Relaxed structures from a DFT study of these cases:
- an O vacancy near the interface of amorphous SiO2 on amorphous InGaZnO4
- an O vacancy with added N near the interface of amorphous SiO2 on amorphous InGaZnO4

They can include metastable forms and reference structures, such as a clean host or a free molecule. Learned potentials proposed many of the starting structures, and made any amorphous part.

A periodic cell (Ga20In20NO149Si35Zn20, charge -1), relaxed in r2SCAN:
245
Lattice="11 0 0 0 11 0 0 0 26.3236" pbc="T T T"
O 4.763 10.319 0.046
Si 9.312 10.084 0.092
O 7.62 9.983 0.169
O 9.761 0.566 0.367
O 6.721 1.903 0.404
O 1.554 7.504 0.523
Zn 8.845 2.154 0.619
O 4.64 3.772 0.563
Zn 0.47 5.802 0.571
Ga 6.28 0.171 0.744
O 2.17 2.537 0.723
O 2.119 10.468 0.826
In 5.412 5.809 0.949
O 9.57 6.056 0.982
O 6.676 7.463 1.139
O 9.998 9.068 1.179
In 8.659 7.575 1.934
Ga 0.922 8.743 1.927
Zn 2.997 3.908 2.003
O 9.024 3.288 2.146
In 1.929 1.045 2.211
O 1.07 4.769 2.179
O 6.067 10.792 2.503
O 4.303 5.429 2.685
Zn 4.638 9.401 2.749
Ga 10.672 3.661 2.833
O 2.712 8.49 2.838
O 5.974 2.868 3.142
O 10.93 7.522 3.096
O 0.411 2.039 3.245
O 0.733 10.267 3.166
O 3.133 2.532 3.429
O 3.539 10.954 3.357
Zn 7.85 2.579 3.483
O 8.133 8.554 3.675
Ga 5.564 4.533 3.804
Zn 3.668 7.019 3.761
O 7.014 5.669 3.916
Zn 0.792 5.949 3.902
Zn 7.459 10.328 3.852
In 5.069 1.229 4.062
O 8.552 0.899 4.182
Ga 2.26 9.885 4.165
O 5.128 8.246 4.294
O 10.318 4.613 4.431
In 10.637 0.663 4.625
In 9.93 8.238 4.811
O 2.402 6.194 4.924
Zn 6.828 7.429 4.919
Ga 2.564 2.224 5.18
O 6.243 10.902 5.302
O 1.718 0.579 5.413
O 4.771 4.603 5.45
In 8.371 4.966 5.427
O 7.305 3.167 5.513
O 2.608 9.066 5.723
O 10.148 9.996 5.779
O 4.235 1.851 5.944
O 8.597 6.977 5.877
Zn 5.077 9.342 6.006
O 1.814 3.64 6.069
O 0.182 7.117 6.104
O 10.138 1.949 6.235
Zn 10.889 3.747 6.219
In 7.962 1.263 6.333
Ga 3.128 4.989 6.282
Ga 1.899 7.569 6.507
Ga 5.603 3.54 6.785
O 6.242 7.964 6.964
O 9.523 4.802 7.268
In 2.094 10.564 7.307
O 2.997 6.432 7.417
Ga 9.989 6.687 7.497
O 6.189 1.899 7.587
O 6.668 4.896 7.641
O 4.253 10.166 7.561
Zn 9.972 9.986 7.723
Ga 4.614 0.961 7.774
O 3.953 3.974 7.792
O 7.962 10.693 7.83
Ga 7.484 8.864 7.972
Zn 10.543 1.815 8.244
O 9.225 8.235 8.244
O 1.596 8.688 8.198
O 0.364 0.09 8.403
O 2.865 1.321 8.398
O 8.636 2.217 8.374
Zn 5.651 6.482 8.403
Ga 7.996 3.969 8.616
Ga 2.597 3.129 8.681
O 0.744 3.335 8.82
O 0.321 6.26 8.786
Ga 7.119 1.217 9.296
In 2.287 7.018 9.378
O 4.424 7.563 9.482
O 5.256 0.585 9.645
Ga 10.813 4.741 9.643
O 6.894 8.87 9.721
O 6.851 3.087 9.924
O 8.964 4.929 9.884
In 4.85 9.521 9.858
Zn 0.987 9.626 9.963
O 3.385 3.068 10.429
O 6.175 5.778 10.478
Zn 5.215 3.831 10.638
O 3.236 5.662 10.583
O 2.902 10.09 10.715
O 10.366 10.261 10.777
O 7.838 0.55 10.885
In 3.169 1.085 10.957
In 8.457 9.45 10.956
O 1.386 8.024 11.131
Ga 7.902 5.749 11.222
O 0.499 4.962 11.341
O 9.822 2.485 11.377
Ga 4.694 6.593 11.374
Zn 2.377 4.319 11.602
Ga 10.593 0.842 11.732
O 8.904 7.236 11.669
In 7.804 2.524 11.819
O 1.297 1.537 11.905
O 4.775 8.482 12.015
O 5.703 2.441 12.205
In 0.192 6.861 12.38
Zn 10.55 3.814 12.607
O 7.681 4.524 12.585
In 2.71 8.867 12.735
O 7.594 9.388 12.869
N 4.555 5.576 12.994
O 3.61 1.124 13.055
O 9.949 0.009 13.326
Si 5.137 1.527 13.471
O 2.298 4.148 13.532
O 2.152 6.844 13.459
Ga 5.768 9.138 13.513
O 5.934 0.105 13.571
Zn 7.924 0.139 13.646
Zn 8.513 7.798 13.59
O 10.21 5.48 13.654
O 10.396 8.359 13.664
O 1.386 10.118 13.758
In 5.961 4.309 13.904
Si 3.112 5.572 13.899
In 1.885 2.018 13.95
O 8.223 2.014 14.002
O 10.84 2.634 14.122
Si 10.84 9.856 14.098
O 6.646 7.709 14.464
O 4.099 9.178 14.508
O 5.234 2.524 14.706
Si 9.457 2.497 14.96
Si 9.76 5.404 15.199
O 9.08 3.976 15.524
O 3.4 5.616 15.511
O 8.683 6.619 15.462
O 6.42 5.249 15.637
Si 7.026 6.696 15.687
O 10.345 10.006 15.657
O 2.137 1.967 15.935
O 0.054 5.607 16.133
Si 4.071 9.657 16.069
O 9.717 1.516 16.217
O 5.383 10.585 16.254
O 2.753 10.467 16.513
O 7.897 10.72 16.5
Si 9.502 10.97 16.634
Si 3.596 5.088 17.019
Si 2.485 0.967 17.113
O 4.399 3.705 17.057
O 6.687 7.383 17.112
O 4.253 8.436 17.102
Si 6.507 0.158 17.239
O 6.324 1.758 17.404
Si 0.589 5.464 17.634
O 2.106 4.912 17.672
Si 4.968 2.497 17.931
Si 5.27 7.468 17.896
O 3.799 1.38 17.995
O 4.46 6.08 17.983
O 1.282 0.922 18.198
O 9.956 10.716 18.159
O 0.55 6.962 18.268
O 10.596 4.51 18.498
O 6.428 10.504 18.724
Si 10.937 0.678 19.022
O 10.085 2.03 19.286
O 5.344 3.06 19.416
O 5.707 8.05 19.359
O 2.578 8.086 19.593
Si 1.132 7.358 19.706
Si 10.346 3.539 19.763
Si 5.838 9.586 19.905
O 4.312 9.946 20.339
O 0.297 0.005 20.44
O 3.118 3.998 20.442
O 0.141 8.373 20.485
O 1.321 6.01 20.566
O 0.655 3.49 20.703
Si 4.7 3.826 20.664
O 9.109 4.073 20.69
O 5.273 5.333 20.865
Si 3.31 8.796 20.86
Si 1.769 4.563 21.097
Si 0.592 9.697 21.32
O 6.7 9.77 21.254
O 4.031 7.627 21.737
O 2.157 9.534 21.72
O 4.953 2.988 22.024
Si 5.015 6.386 22.064
Si 8.816 3.943 22.276
O 6.475 6.955 22.41
O 7.533 3.008 22.534
O 1.922 4.728 22.692
O 10.802 9.811 22.703
O 8.892 8.023 22.833
Si 6.731 10.348 22.785
O 6.056 0.815 22.89
Si 6.098 2.416 23.005
O 10.152 3.409 23.009
O 8.529 5.394 22.997
O 8.313 10.588 23.102
Si 7.846 6.864 23.216
O 4.381 5.554 23.332
Si 9.417 9.457 23.408
O 6.071 9.339 23.838
Si 2.925 5.069 23.898
O 5.77 2.889 24.521
Si 10.568 3.44 24.581
O 2.375 6.36 24.728
O 0.744 2.359 24.82
O 2.974 3.704 24.782
O 7.575 6.908 24.822
O 9.683 9.393 24.991
O 2.994 0.936 25.125
O 2.835 9.101 25.089
O 10.908 4.936 25.16
O 9.137 3.175 25.335
Si 2.251 2.382 25.435
In 8.706 5.267 25.653
Si 2.76 7.59 25.721
In 6.194 8.455 25.653
Si 3.16 10.493 25.907
Si 5.944 3.221 26.097
O 4.312 7.292 26.2
O 6.877 4.557 26.316

A periodic cell (Ga20In20NO149Si35Zn20, charge +1), relaxed in r2SCAN:
245
Lattice="11 0 0 0 11 0 0 0 26.3236" pbc="T T T"
O 6.882 4.563 0.004
Si 9.328 10.104 0.119
O 4.742 10.302 0.096
O 7.634 9.988 0.18
O 6.718 1.91 0.396
O 9.77 0.571 0.484
O 1.56 7.485 0.522
Zn 8.836 2.167 0.607
O 4.642 3.775 0.577
Zn 0.463 5.795 0.577
Ga 6.285 0.174 0.725
O 2.162 2.512 0.727
O 2.085 10.428 0.813
In 5.418 5.82 0.936
O 9.561 6.033 1.007
O 6.654 7.494 1.17
O 10.012 9.05 1.179
In 8.65 7.584 1.91
Ga 0.931 8.746 1.888
Zn 3.022 3.888 1.962
In 1.903 1.016 2.192
O 9.068 3.245 2.189
O 1.084 4.745 2.189
O 6.076 10.804 2.494
O 4.327 5.423 2.689
Zn 4.635 9.393 2.672
O 2.733 8.472 2.823
Ga 10.711 3.627 2.862
O 10.983 7.502 3.095
O 0.747 10.264 3.147
O 6.031 2.86 3.17
O 3.526 10.946 3.318
O 0.488 2.045 3.356
O 3.172 2.556 3.437
Zn 7.886 2.497 3.476
Zn 3.689 7.011 3.736
O 8.185 8.553 3.693
Ga 5.581 4.527 3.785
O 7.043 5.644 3.922
Zn 0.834 5.925 3.867
Zn 7.428 10.297 3.851
In 5.054 1.219 3.994
Ga 2.271 9.848 4.139
O 8.581 0.834 4.231
O 5.157 8.243 4.248
O 10.387 4.552 4.5
In 10.663 0.612 4.652
In 9.986 8.183 4.805
O 2.438 6.151 4.928
Zn 6.853 7.416 4.867
Ga 2.57 2.222 5.152
O 6.195 10.91 5.279
O 1.77 0.573 5.401
In 8.428 4.953 5.383
O 4.8 4.596 5.456
O 7.322 3.161 5.585
O 2.657 9.022 5.703
O 10.57 9.856 5.789
O 4.274 1.899 5.91
O 8.619 6.966 5.881
Zn 5.063 9.329 5.946
O 0.214 7.006 6.128
In 7.938 1.226 6.34
O 10.133 1.874 6.301
O 1.894 3.562 6.285
Zn 10.893 3.667 6.293
Ga 3.183 4.984 6.268
Ga 1.926 7.521 6.48
Ga 5.674 3.507 6.723
O 6.234 7.943 6.926
In 2.007 10.497 7.241
O 9.483 4.769 7.306
O 3.043 6.391 7.428
Ga 10.022 6.628 7.521
O 4.268 10.152 7.546
O 8.159 10.52 7.523
Ga 4.534 0.974 7.63
O 6.165 1.829 7.608
O 6.624 4.895 7.677
Zn 10.037 9.85 7.661
O 4.038 3.895 7.901
Ga 7.541 8.816 7.875
O 2.783 1.254 8.239
O 1.602 8.627 8.183
Zn 10.401 1.674 8.306
Zn 5.699 6.596 8.328
O 9.237 8.127 8.306
Ga 2.428 3.036 8.434
O 0.342 0.004 8.476
O 8.525 2.201 8.453
Ga 8.007 4.007 8.596
O 0.601 3.242 8.768
O 0.366 6.17 8.832
Ga 6.887 1.422 9.386
In 2.312 6.968 9.364
O 4.388 7.632 9.463
O 6.841 9.024 9.591
O 5.079 0.695 9.679
Ga 10.81 4.655 9.669
In 4.783 9.612 9.672
Zn 4.896 4.085 9.793
O 6.666 3.256 9.934
O 8.979 4.859 9.95
Zn 0.934 9.603 9.936
O 3.157 3.037 10.259
O 6.301 6.057 10.396
O 3.515 5.566 10.487
O 2.863 10.09 10.715
O 10.288 10.197 10.816
O 7.714 0.637 10.858
In 3.17 1.11 10.901
In 8.335 9.529 10.909
O 1.422 7.97 11.111
Ga 7.92 5.766 11.223
Ga 4.795 6.734 11.237
O 9.761 2.481 11.391
O 0.587 4.918 11.362
Zn 2.414 4.331 11.466
Ga 10.493 0.815 11.686
O 8.954 7.231 11.672
In 7.718 2.614 11.807
O 1.237 1.394 11.889
O 4.763 8.464 12.053
In 0.103 6.896 12.297
O 5.688 2.444 12.362
Zn 10.585 3.755 12.603
O 7.626 4.586 12.611
In 2.713 9.011 12.661
O 7.582 9.395 12.866
O 3.585 0.994 13.014
N 4.57 5.672 13.103
O 3.245 4.633 13.22
O 9.91 0.016 13.351
Si 5.073 1.46 13.534
Ga 5.754 9.141 13.539
O 5.92 0.065 13.638
O 10.335 5.449 13.64
O 2.148 7.098 13.563
Zn 8.482 7.796 13.559
Zn 7.887 0.175 13.688
O 10.393 8.347 13.669
O 1.319 10.167 13.836
In 1.684 1.328 13.97
O 8.232 2.06 13.997
In 5.977 4.11 13.954
O 10.908 2.597 14.116
Si 3.212 6.054 14.117
Si 10.745 9.838 14.138
O 6.558 7.622 14.386
O 4.066 9.177 14.53
O 5.096 2.424 14.802
Si 9.499 2.497 14.945
Si 9.8 5.418 15.169
O 8.648 6.59 15.333
O 9.144 3.984 15.494
O 6.375 5.201 15.595
Si 6.995 6.646 15.63
O 3.376 5.865 15.676
O 10.262 9.975 15.685
O 2.139 1.888 15.831
Si 4.063 9.653 16.107
O 9.748 1.505 16.191
O 0.041 5.69 16.15
O 5.356 10.601 16.286
O 2.731 10.444 16.547
O 7.858 10.787 16.507
Si 9.464 10.987 16.669
O 4.33 3.777 17.041
Si 2.46 0.971 17.099
O 6.693 7.34 17.053
O 4.28 8.415 17.108
Si 3.575 5.176 17.154
Si 6.469 0.221 17.262
O 6.277 1.824 17.377
O 2.068 4.995 17.724
Si 0.537 5.53 17.673
Si 4.921 2.559 17.912
Si 5.325 7.487 17.921
O 3.756 1.437 17.963
O 1.231 0.976 18.143
O 4.5 6.109 18.098
O 9.929 10.743 18.183
O 0.486 7.018 18.31
O 10.554 4.537 18.488
O 6.413 10.595 18.753
Si 10.923 0.719 19.03
O 10.059 2.063 19.287
O 5.813 8.105 19.338
O 5.301 3.121 19.388
O 2.551 8.086 19.616
Si 10.332 3.571 19.77
Si 1.086 7.398 19.751
Si 5.854 9.634 19.921
O 4.307 9.935 20.314
O 0.344 0.057 20.43
O 3.125 4.119 20.435
O 0.116 8.437 20.516
O 1.243 6.044 20.609
O 0.668 3.509 20.67
Si 4.699 3.88 20.666
O 9.112 4.119 20.704
O 5.332 5.359 20.888
Si 3.304 8.802 20.87
Si 1.75 4.601 21.106
Si 0.602 9.755 21.337
O 6.695 9.815 21.277
O 4.045 7.636 21.731
O 2.164 9.556 21.734
O 4.936 3.007 22.006
Si 5.032 6.404 22.086
Si 8.812 3.981 22.289
O 7.515 3.061 22.535
O 6.476 6.993 22.465
O 1.908 4.714 22.703
O 10.797 9.899 22.707
Si 6.723 10.39 22.811
O 6.045 0.856 22.899
O 8.904 8.071 22.868
Si 6.083 2.455 22.997
O 10.146 3.425 23.011
O 8.544 5.431 23.029
O 8.301 10.63 23.136
Si 7.864 6.905 23.244
O 4.374 5.552 23.329
Si 9.426 9.517 23.425
Si 2.924 5.052 23.899
O 6.052 9.39 23.866
O 5.755 2.926 24.517
Si 10.566 3.436 24.581
O 2.373 6.338 24.735
O 0.734 2.346 24.824
O 2.971 3.687 24.788
O 7.598 6.942 24.856
O 9.722 9.467 25.005
O 2.988 0.916 25.135
O 2.84 9.082 25.081
O 10.906 4.927 25.177
O 9.13 3.172 25.333
Si 2.244 2.364 25.43
In 8.713 5.272 25.645
Si 2.762 7.572 25.713
In 6.194 8.463 25.652
Si 3.148 10.47 25.905
Si 5.942 3.232 26.092
O 4.317 7.287 26.195

A periodic cell (Ga20In20NO149Si35Zn20, charge +1), relaxed in r2SCAN:
245
Lattice="11 0 0 0 11 0 0 0 26.3236" pbc="T T T"
Si 9.329 10.094 0.108
O 4.753 10.294 0.069
O 7.636 9.987 0.178
O 9.789 0.556 0.473
O 6.744 1.909 0.453
O 1.552 7.489 0.509
Zn 8.854 2.148 0.621
O 4.653 3.757 0.604
Zn 0.465 5.796 0.565
Ga 6.286 0.168 0.72
O 2.156 2.522 0.723
O 2.093 10.437 0.799
In 5.413 5.811 0.922
O 9.561 6.022 1
O 6.663 7.473 1.15
O 10.009 9.037 1.165
In 8.649 7.573 1.907
Ga 0.906 8.745 1.881
Zn 3.006 3.9 1.958
In 1.87 1.024 2.171
O 9.056 3.261 2.18
O 1.076 4.764 2.193
O 6.032 10.819 2.481
Zn 4.579 9.422 2.643
O 4.296 5.447 2.672
O 2.673 8.487 2.823
Ga 10.694 3.654 2.857
O 10.944 7.505 3.089
O 0.704 10.283 3.125
O 6.001 2.894 3.169
O 0.472 2.07 3.349
O 3.482 10.962 3.307
Zn 7.85 2.523 3.446
O 3.148 2.563 3.416
Zn 3.652 7.032 3.716
O 8.162 8.581 3.668
Ga 5.549 4.56 3.778
Zn 7.386 10.319 3.827
O 7.01 5.685 3.89
Zn 0.811 5.944 3.876
In 5.001 1.256 3.973
Ga 2.22 9.878 4.135
O 8.541 0.861 4.201
O 5.109 8.28 4.201
O 10.349 4.586 4.484
In 10.624 0.635 4.628
Zn 6.814 7.464 4.815
In 9.962 8.207 4.795
O 2.407 6.196 4.944
Ga 2.502 2.243 5.123
O 6.152 10.953 5.245
In 8.397 4.996 5.344
O 1.723 0.584 5.387
O 4.757 4.636 5.44
O 7.281 3.218 5.589
O 2.625 9.058 5.696
O 10.525 9.885 5.772
O 4.202 1.926 5.89
O 8.592 7.005 5.869
Zn 5.006 9.398 5.897
O 0.208 7.044 6.134
O 1.816 3.612 6.191
In 7.901 1.259 6.3
O 10.091 1.889 6.28
Zn 10.84 3.687 6.29
Ga 3.125 4.979 6.256
Ga 1.93 7.551 6.484
Ga 5.609 3.541 6.715
O 6.166 7.984 6.819
In 1.957 10.518 7.243
O 9.423 4.815 7.283
O 3.169 6.46 7.398
O 6.093 1.841 7.534
Ga 9.997 6.663 7.507
O 4.22 10.162 7.54
O 8.069 10.527 7.486
Ga 4.457 0.986 7.605
Zn 9.955 9.896 7.628
O 6.49 4.965 7.684
Ga 7.475 8.789 7.834
O 3.947 3.949 7.875
Zn 5.268 6.627 7.962
O 2.72 1.29 8.228
O 1.607 8.624 8.192
Zn 10.355 1.704 8.3
O 9.197 8.159 8.288
O 8.472 2.267 8.383
O 0.276 0.011 8.458
Ga 2.412 3.067 8.517
Ga 7.932 4.082 8.533
O 0.566 3.275 8.739
O 0.353 6.18 8.803
Ga 6.815 1.428 9.249
In 2.285 6.974 9.393
O 4.402 7.6 9.482
O 5.033 0.713 9.641
O 6.828 8.994 9.555
Ga 10.759 4.675 9.656
In 4.782 9.612 9.723
O 6.606 3.255 9.856
Zn 4.891 4.233 9.907
O 8.911 4.883 9.913
Zn 0.946 9.646 9.944
O 3.169 3.087 10.289
O 3.408 5.594 10.561
O 7.676 0.635 10.67
O 2.812 10.145 10.678
O 6.183 5.831 10.834
In 8.364 9.605 10.78
In 3.195 1.144 10.91
O 10.341 10.226 10.885
O 1.438 7.997 11.158
Ga 7.929 5.72 11.32
Ga 4.719 6.819 11.318
O 9.818 2.411 11.374
O 0.469 4.941 11.352
In 7.774 2.577 11.544
Zn 2.337 4.321 11.571
O 8.939 7.211 11.709
Ga 10.639 0.825 11.789
O 1.331 1.51 11.947
O 4.812 8.73 11.895
In 0.031 6.923 12.221
O 5.944 2.554 12.515
Zn 10.304 3.882 12.613
O 8.127 4.393 12.626
In 2.755 9.068 12.672
O 7.638 9.487 12.719
O 3.711 1.179 12.999
N 4.209 6.426 13.179
O 9.975 0.082 13.426
O 2.543 6.849 13.368
Ga 5.785 9.242 13.445
O 2.579 4.085 13.496
O 6.018 0.123 13.621
Si 5.196 1.529 13.566
Zn 8.551 7.978 13.558
Zn 7.978 0.166 13.703
O 10.448 5.56 13.732
O 10.469 8.405 13.674
O 1.413 10.216 13.786
In 1.919 1.938 13.948
O 10.907 2.727 14.123
Si 3.174 5.464 14.101
O 8.275 2.037 14.209
Si 10.878 9.901 14.152
In 6.812 3.652 14.318
O 4.108 9.301 14.443
O 6.729 7.984 14.499
O 5.262 2.38 14.917
Si 9.61 2.513 15.047
O 6.211 5.41 15.01
Si 9.812 5.476 15.203
O 8.615 6.584 15.344
O 9.078 4.024 15.486
Si 6.953 6.723 15.5
O 3.277 5.547 15.678
O 10.395 10.015 15.709
O 2.191 1.96 15.922
Si 4.119 9.674 16.04
O 0.013 5.643 16.238
O 9.898 1.55 16.296
O 5.445 10.571 16.284
O 2.803 10.465 16.526
O 7.968 10.823 16.49
Si 9.576 0 16.695
O 6.594 7.072 17.027
O 4.3 8.37 16.966
Si 2.517 0.963 17.123
O 4.449 3.74 17.17
Si 3.514 5.035 17.199
Si 6.561 0.184 17.256
O 6.359 1.785 17.438
Si 0.533 5.458 17.745
O 2.019 4.807 17.793
Si 5.241 7.413 17.861
O 3.822 1.376 18.012
Si 4.994 2.482 18.008
O 4.322 6.109 18.101
O 1.295 0.935 18.181
O 9.992 10.713 18.216
O 0.567 6.965 18.334
O 10.491 4.53 18.558
O 6.516 10.524 18.732
Si 10.985 0.688 19.066
O 10.106 2.024 19.322
O 5.775 8.065 19.251
O 5.372 3.004 19.498
O 2.609 8.11 19.605
Si 10.315 3.535 19.822
Si 1.171 7.377 19.761
Si 5.896 9.573 19.877
O 4.369 9.934 20.301
O 3.133 3.986 20.443
O 0.39 0.027 20.47
O 0.188 8.396 20.537
O 1.376 6.027 20.611
O 0.651 3.52 20.716
Si 4.707 3.803 20.72
O 9.071 4.042 20.742
O 5.3 5.305 20.896
Si 3.365 8.806 20.867
Si 1.792 4.561 21.115
O 6.738 9.717 21.241
Si 0.661 9.719 21.363
O 4.1 7.629 21.719
O 2.229 9.546 21.749
O 4.92 2.98 22.091
Si 5.055 6.378 22.082
Si 8.802 3.93 22.331
O 6.521 6.937 22.422
O 7.505 3.024 22.608
O 1.954 4.687 22.709
O 10.853 9.839 22.733
O 6.069 0.79 22.847
Si 6.761 10.328 22.763
O 8.942 8.024 22.861
Si 6.08 2.382 23.038
O 10.15 3.381 23.028
O 8.561 5.389 23.064
O 8.34 10.586 23.075
Si 7.886 6.874 23.241
O 4.405 5.562 23.354
Si 9.455 9.476 23.411
O 6.1 9.337 23.833
Si 2.95 5.055 23.909
O 5.738 2.796 24.569
Si 10.582 3.421 24.593
O 2.378 6.344 24.724
O 0.759 2.34 24.816
O 2.997 3.7 24.812
O 7.603 6.93 24.847
O 9.709 9.449 24.997
O 3.01 0.925 25.131
O 2.84 9.086 25.07
O 10.92 4.917 25.172
Si 2.264 2.37 25.429
O 9.152 3.158 25.355
In 8.716 5.256 25.641
In 6.204 8.452 25.643
Si 2.76 7.577 25.706
Si 3.154 10.473 25.892
Si 5.946 3.203 26.117
O 4.312 7.292 26.198
O 6.868 4.554 26.283

A periodic cell (Ga20In20NO149Si35Zn20, charge +2, net moment 1 μB), relaxed in r2SCAN:
245
Lattice="11 0 0 0 11 0 0 0 26.3236" pbc="T T T"
Si 9.358 10.086 0.11
O 4.758 10.273 0.09
O 7.663 9.979 0.183
O 9.829 0.536 0.517
O 6.776 1.893 0.491
O 1.567 7.466 0.51
Zn 8.889 2.127 0.591
O 4.678 3.729 0.623
Zn 0.476 5.779 0.553
Ga 6.3 0.148 0.722
O 2.148 2.503 0.727
O 2.094 10.405 0.807
In 5.426 5.795 0.916
O 9.573 6 1
O 6.67 7.462 1.149
O 10.03 9.009 1.151
Zn 3.016 3.884 1.943
In 8.657 7.558 1.888
Ga 0.911 8.734 1.863
In 1.855 1.002 2.164
O 9.101 3.238 2.16
O 1.091 4.754 2.195
O 6.014 10.812 2.485
Zn 4.557 9.417 2.629
O 4.292 5.441 2.664
O 2.666 8.475 2.831
Ga 10.721 3.642 2.861
O 10.947 7.5 3.089
O 0.687 10.275 3.13
O 6.014 2.879 3.191
O 3.459 10.951 3.324
O 0.517 2.077 3.41
Zn 7.855 2.488 3.361
O 3.161 2.561 3.412
O 8.161 8.577 3.647
Zn 3.649 7.017 3.713
Ga 5.542 4.55 3.764
Zn 7.376 10.307 3.808
O 6.998 5.68 3.865
Zn 0.815 5.942 3.858
In 4.984 1.248 3.969
Ga 2.2 9.858 4.139
O 8.529 0.858 4.177
O 5.099 8.278 4.207
O 10.364 4.569 4.492
In 10.601 0.624 4.63
Zn 6.812 7.464 4.795
In 9.955 8.21 4.78
O 2.398 6.185 4.954
Ga 2.454 2.224 5.087
O 6.158 10.953 5.246
In 8.403 4.992 5.29
O 1.683 0.569 5.409
O 4.739 4.615 5.421
O 7.273 3.241 5.636
O 2.578 9.043 5.71
O 8.576 6.998 5.838
O 10.459 9.889 5.79
O 4.145 1.89 5.875
Zn 5 9.397 5.887
O 0.189 7.05 6.137
O 1.811 3.578 6.241
Ga 3.12 4.971 6.245
In 7.858 1.248 6.268
O 10.039 1.875 6.288
Zn 10.81 3.67 6.308
Ga 1.91 7.53 6.498
Ga 5.612 3.56 6.707
O 6.15 8.005 6.836
In 1.914 10.498 7.248
O 9.387 4.833 7.267
O 3.147 6.442 7.418
O 6.06 1.837 7.503
Ga 9.961 6.676 7.487
O 4.189 10.152 7.526
Ga 4.422 0.978 7.557
Zn 9.908 9.908 7.647
O 8.021 10.573 7.555
O 6.446 5.015 7.671
O 3.939 3.931 7.853
Ga 7.441 8.816 7.859
Zn 5.24 6.652 7.963
O 1.594 8.614 8.23
O 2.691 1.27 8.258
Zn 10.296 1.689 8.298
O 9.155 8.16 8.278
O 8.442 2.316 8.435
Ga 2.337 3.072 8.403
O 0.244 0.005 8.489
Ga 7.904 4.131 8.456
O 0.493 3.285 8.68
O 0.323 6.194 8.805
Ga 6.76 1.427 9.217
In 2.269 6.955 9.42
O 4.383 7.583 9.524
O 5.003 0.697 9.62
Ga 10.73 4.678 9.639
O 6.781 9 9.586
In 4.731 9.599 9.691
O 6.506 3.279 9.787
Zn 4.78 4.218 9.816
O 8.866 4.896 9.893
Zn 0.9 9.61 9.954
O 3.033 3.115 10.21
O 3.414 5.59 10.609
O 7.676 0.713 10.652
In 3.074 1.134 10.721
O 2.804 10.088 10.679
In 8.263 9.673 10.823
O 6.19 5.832 10.887
O 10.267 10.171 10.889
O 1.407 7.963 11.217
In 7.891 2.746 11.296
O 0.423 4.989 11.339
Ga 7.942 5.844 11.26
O 9.894 2.455 11.365
Ga 4.74 6.801 11.38
Zn 2.279 4.322 11.567
Ga 10.56 0.791 11.737
O 8.848 7.38 11.71
O 1.28 1.363 11.878
O 4.822 8.663 12.008
In 10.922 6.972 12.22
O 6.211 2.64 12.521
O 8.277 4.494 12.527
Zn 10.406 3.893 12.669
In 2.745 9.01 12.672
O 3.739 1.343 12.757
O 7.475 9.743 12.798
N 3.989 6.084 13.173
O 9.914 0.139 13.419
Si 5.121 1.827 13.399
O 2.452 3.84 13.428
O 2.903 6.844 13.42
Ga 5.723 9.421 13.543
Zn 8.471 8.181 13.566
O 10.476 5.624 13.744
O 10.395 8.484 13.674
Zn 7.873 0.386 13.761
O 1.39 10.25 13.773
O 5.87 0.486 13.944
In 1.84 1.715 13.874
In 7.047 3.885 14.139
Si 10.835 9.972 14.146
O 10.906 2.708 14.18
Si 3.693 4.547 14.199
O 4.792 3.249 14.347
O 8.243 2.163 14.364
O 6.716 8.077 14.522
O 4.074 9.389 14.475
O 6.276 5.496 14.982
Si 9.627 2.593 15.144
Si 9.867 5.59 15.226
O 8.652 6.684 15.348
O 9.13 4.136 15.509
Si 6.999 6.816 15.516
O 3.4 5.229 15.615
O 10.423 10.108 15.714
O 2.421 1.803 15.803
Si 4.087 9.602 16.107
O 0.058 5.731 16.261
O 9.873 1.612 16.384
O 5.448 10.424 16.399
O 7.978 10.816 16.497
Si 9.579 0.041 16.729
O 2.775 10.352 16.651
O 4.247 8.219 16.904
O 6.626 7.108 17.044
Si 2.539 0.902 17.124
O 4.462 3.611 17.242
Si 3.558 4.931 17.201
Si 6.577 0.115 17.298
O 6.306 1.714 17.395
O 2.047 4.8 17.777
Si 0.572 5.474 17.761
Si 5.237 7.365 17.857
O 1.242 1.023 18.077
O 3.806 1.281 18.087
Si 4.989 2.376 18.105
O 4.391 6.011 18.073
O 9.997 10.722 18.24
O 0.614 6.965 18.374
O 10.524 4.522 18.544
O 6.581 10.515 18.795
Si 0.01 0.707 19.06
O 5.739 8.062 19.234
O 10.118 2.023 19.361
O 5.406 2.904 19.575
O 2.657 8.111 19.631
Si 10.336 3.546 19.826
Si 1.221 7.377 19.797
Si 5.92 9.547 19.909
O 4.405 9.935 20.346
O 0.514 0.023 20.418
O 3.163 3.956 20.429
O 1.438 6.027 20.642
O 0.23 8.397 20.561
O 0.675 3.531 20.712
O 9.09 4.062 20.739
Si 4.727 3.767 20.758
O 5.323 5.271 20.915
Si 3.403 8.798 20.906
Si 1.833 4.546 21.12
O 6.771 9.655 21.268
Si 0.708 9.732 21.362
O 4.14 7.611 21.741
O 2.263 9.531 21.789
O 4.91 2.975 22.148
Si 5.091 6.354 22.101
Si 8.816 3.93 22.328
O 6.56 6.918 22.424
O 7.508 3.036 22.602
O 2.007 4.644 22.713
O 10.854 9.897 22.699
O 6.087 0.778 22.814
Si 6.773 10.312 22.772
O 8.978 8.03 22.871
O 10.164 3.364 23.013
Si 6.099 2.365 23.051
O 8.598 5.386 23.078
O 8.344 10.585 23.098
Si 7.924 6.874 23.247
O 4.444 5.547 23.38
Si 9.482 9.492 23.407
O 6.095 9.339 23.849
Si 2.986 5.03 23.921
O 5.777 2.741 24.596
Si 10.599 3.404 24.577
O 2.395 6.319 24.724
O 0.777 2.324 24.803
O 3.024 3.68 24.834
O 7.633 6.93 24.853
O 9.757 9.475 24.991
O 3.019 0.903 25.147
O 2.851 9.065 25.073
O 10.933 4.897 25.167
O 9.165 3.138 25.333
Si 2.275 2.351 25.432
In 8.733 5.238 25.632
In 6.217 8.435 25.642
Si 2.773 7.554 25.704
Si 3.162 10.449 25.899
Si 5.973 3.178 26.136
O 4.325 7.273 26.198
O 6.886 4.537 26.287
